Relaxed structures: Ti6AuAs2

One point defect at a time was put into Ti6AuAs2: Ti-on-As antisite; C interstitial. The perfect cell has 27 atoms. Its lattice was held, and the atoms relaxed.

A neutral Ti-on-As antisite in Ti6AuAs2 (P31m), 27-atom cell, relaxed in r2SCAN:
{"group": "R3", "cell": {"a": 12.171, "c": 10.449}, "sites": [["As", "3a", 0, 0, 0.4857], ["As", "3a", 0, 0, 0.8354], ["As", "9b", 0.0066, 0.6677, 0.5011], ["Au", "9b", 0.0003, 0.3372, 0.3304], ["Ti", "3a", 0, 0, 0.2027], ["Ti", "9b", 0.0872, 0.5141, 0.8339], ["Ti", "9b", 0.0872, 0.2416, 0.8326], ["Ti", "9b", 0.0895, 0.2438, 0.4922], ["Ti", "9b", 0.1803, 0.7307, 0.0041], ["Ti", "9b", 0.1911, 0.1361, 0.6601], ["Ti", "9b", 0.193, 0.1356, 0.0043]]}

A neutral Ti-on-As antisite in Ti6AuAs2 (P31m), 27-atom cell, relaxed in PBEsol:
{"group": "R3", "cell": {"a": 12.109, "c": 10.293}, "sites": [["As", "3a", 0, 0, 0.4864], ["As", "3a", 0, 0, 0.8352], ["As", "9b", 0.0062, 0.6671, 0.5011], ["Au", "9b", 0.0005, 0.337, 0.3302], ["Ti", "3a", 0, 0, 0.2064], ["Ti", "9b", 0.0875, 0.2409, 0.8324], ["Ti", "9b", 0.089, 0.516, 0.8334], ["Ti", "9b", 0.0901, 0.2432, 0.4921], ["Ti", "9b", 0.1808, 0.7319, 0.0048], ["Ti", "9b", 0.1918, 0.1363, 0.6603], ["Ti", "9b", 0.1934, 0.1352, 0.003]]}

A neutral C interstitial in Ti6AuAs2 (P31m), 27-atom cell, relaxed in r2SCAN:
28
Lattice="-3.5135 -6.0855 -3.483 -3.5135 6.0855 -3.483 7.027 0 -3.483" pbc="T T T"
Ti 0.954 -1.653 -8.758
Ti -1.967 -0.015 -8.789
Ti 0.997 1.696 -8.789
Ti 2.052 -3.555 -7.061
Au -0.052 0.091 -7.14
Ti -1.463 -2.53 -7.038
Ti -4.104 0.022 -7.003
Ti 2.923 0.002 -7.038
Ti -1.498 2.594 -7.03
Ti 2.033 3.565 -7.003
Au 3.483 -6.032 -6.929
Ti 0.936 -1.621 -5.541
As -0.04 -4.109 -5.369
As 3.579 -2.02 -5.369
As -3.48 -2.021 -5.283
Ti -1.853 0.005 -5.327
Ti 0.922 1.607 -5.327
As 3.49 2.003 -5.283
Ti -2.592 -4.447 -5.223
Ti 5.148 0.022 -5.223
As -3.487 1.987 -5.217
As 0.023 4.014 -5.217
Ti -2.572 4.455 -5.039
Ti -1.323 -2.496 -3.557
Ti 2.823 -0.102 -3.557
C 0.994 -1.722 -3.549
Au -0.03 0.051 -3.519
Ti -1.435 2.486 -3.523

A neutral C interstitial in Ti6AuAs2 (P31m), 27-atom cell, relaxed in PBEsol:
28
Lattice="-3.4956 -6.0545 -3.4309 -3.4956 6.0545 -3.4309 6.9911 0 -3.4309" pbc="T T T"
Au -0.034 0.059 -10.199
Ti -2.013 -0.024 -8.656
Ti 1.027 1.731 -8.656
Ti 0.972 -1.684 -8.627
Au -0.051 0.088 -7.092
Ti 2.045 -3.543 -6.951
Ti -1.464 -2.521 -6.938
Ti -4.09 0.026 -6.888
Ti 2.915 0.007 -6.938
Ti -1.492 2.584 -6.933
Ti 2.023 3.555 -6.888
Ti 0.926 -1.605 -5.483
As -0.044 -4.072 -5.291
As 3.548 -1.998 -5.291
Ti -1.836 0.005 -5.276
Ti 0.914 1.593 -5.276
As -3.446 -2.013 -5.201
As 3.467 1.978 -5.201
Ti -2.582 -4.431 -5.12
Ti 5.128 0.02 -5.12
As -3.443 1.985 -5.138
As 0.003 3.974 -5.138
Ti -2.565 4.443 -4.937
Ti -1.292 -2.473 -3.511
C 0.985 -1.706 -3.494
Ti 2.788 -0.118 -3.511
Au -0.03 0.052 -3.468
Ti -1.42 2.459 -3.463
